Relaxed crystal structures

TbAlGe2O7 (P21/c), relaxed in r2SCAN+rVV10:
{"group": "P2_1/c", "cell": {"a": 7.094, "b": 6.474, "c": 12.537, "beta": 117.68}, "sites": [["Tb", "4e", 0.2376, 0.1473, 0.4728], ["Al", "4e", 0.2093, 0.1005, 0.7289], ["Ge", "4e", 0.2139, 0.6575, 0.4548], ["Ge", "4e", 0.3022, 0.5885, 0.7238], ["O", "4e", 0.0088, 0.6572, 0.9201], ["O", "4e", 0.1543, 0.6838, 0.1878], ["O", "4e", 0.2077, 0.0537, 0.8684], ["O", "4e", 0.2185, 0.1183, 0.2794], ["O", "4e", 0.2526, 0.0031, 0.0773], ["O", "4e", 0.4113, 0.6712, 0.9768], ["O", "4e", 0.4227, 0.1195, 0.6913]]}

TbAlSi2O7 (P21/c), relaxed in r2SCAN+rVV10:
{"group": "P2_1/c", "cell": {"a": 6.911, "b": 6.224, "c": 12.299, "beta": 117.15}, "sites": [["Tb", "4e", 0.2394, 0.1442, 0.4755], ["Al", "4e", 0.2101, 0.1065, 0.732], ["Si", "4e", 0.2188, 0.6542, 0.4603], ["Si", "4e", 0.301, 0.5928, 0.7197], ["O", "4e", 0.0136, 0.6743, 0.9193], ["O", "4e", 0.161, 0.6862, 0.189], ["O", "4e", 0.2068, 0.0432, 0.8726], ["O", "4e", 0.223, 0.101, 0.2789], ["O", "4e", 0.2527, -0.0102, 0.0798], ["O", "4e", 0.413, 0.6848, 0.9871], ["O", "4e", 0.4378, 0.1258, 0.6995]]}

TbGaSn2O7 (P21/c), relaxed in r2SCAN+rVV10:
{"group": "P2_1/c", "cell": {"a": 7.933, "b": 7.121, "c": 12.68, "beta": 126.18}, "sites": [["Tb", "4e", 0.2566, 0.1667, 0.4578], ["Ga", "4e", 0.1931, 0.0558, 0.6983], ["Sn", "4e", 0.1846, 0.6636, 0.4081], ["Sn", "4e", 0.2967, 0.5809, 0.7241], ["O", "4e", 0.0766, 0.6064, 0.9411], ["O", "4e", 0.1118, 0.7036, 0.1808], ["O", "4e", 0.2817, 0.0663, 0.868], ["O", "4e", 0.1359, 0.1219, 0.2342], ["O", "4e", 0.2472, 0.0009, 0.0571], ["O", "4e", 0.3878, 0.6462, 0.9204], ["O", "4e", 0.3939, 0.1035, 0.6744]]}

TbAlSn2O7 (P21/c), relaxed in r2SCAN+rVV10:
{"group": "P2_1/c", "cell": {"a": 7.823, "b": 7.107, "c": 12.587, "beta": 125.61}, "sites": [["Tb", "4e", 0.2503, 0.1733, 0.4584], ["Al", "4e", 0.1915, 0.047, 0.6995], ["Sn", "4e", 0.1827, 0.664, 0.4095], ["Sn", "4e", 0.3043, 0.5787, 0.7285], ["O", "4e", 0.0661, 0.6036, 0.9332], ["O", "4e", 0.1218, 0.7007, 0.1782], ["O", "4e", 0.2725, 0.0643, 0.8618], ["O", "4e", 0.1379, 0.1218, 0.237], ["O", "4e", 0.2471, 0.0037, 0.0578], ["O", "4e", 0.3923, 0.651, 0.9219], ["O", "4e", 0.3856, 0.0989, 0.6756]]}

NdGaSi2O7 (P21/c), relaxed in r2SCAN+rVV10:
{"group": "P2_1/c", "cell": {"a": 7.056, "b": 6.351, "c": 12.594, "beta": 117.31}, "sites": [["Nd", "4e", 0.238, 0.1432, 0.4788], ["Ga", "4e", 0.2143, 0.1098, 0.7351], ["Si", "4e", 0.219, 0.6539, 0.4618], ["Si", "4e", 0.297, 0.5957, 0.7166], ["O", "4e", 0.0146, 0.6816, 0.9203], ["O", "4e", 0.1596, 0.687, 0.1866], ["O", "4e", 0.2055, 0.0397, 0.8755], ["O", "4e", 0.2224, 0.0907, 0.2779], ["O", "4e", 0.2509, -0.0153, 0.0799], ["O", "4e", 0.4115, 0.6896, 0.9901], ["O", "4e", 0.4469, 0.1319, 0.7028]]}
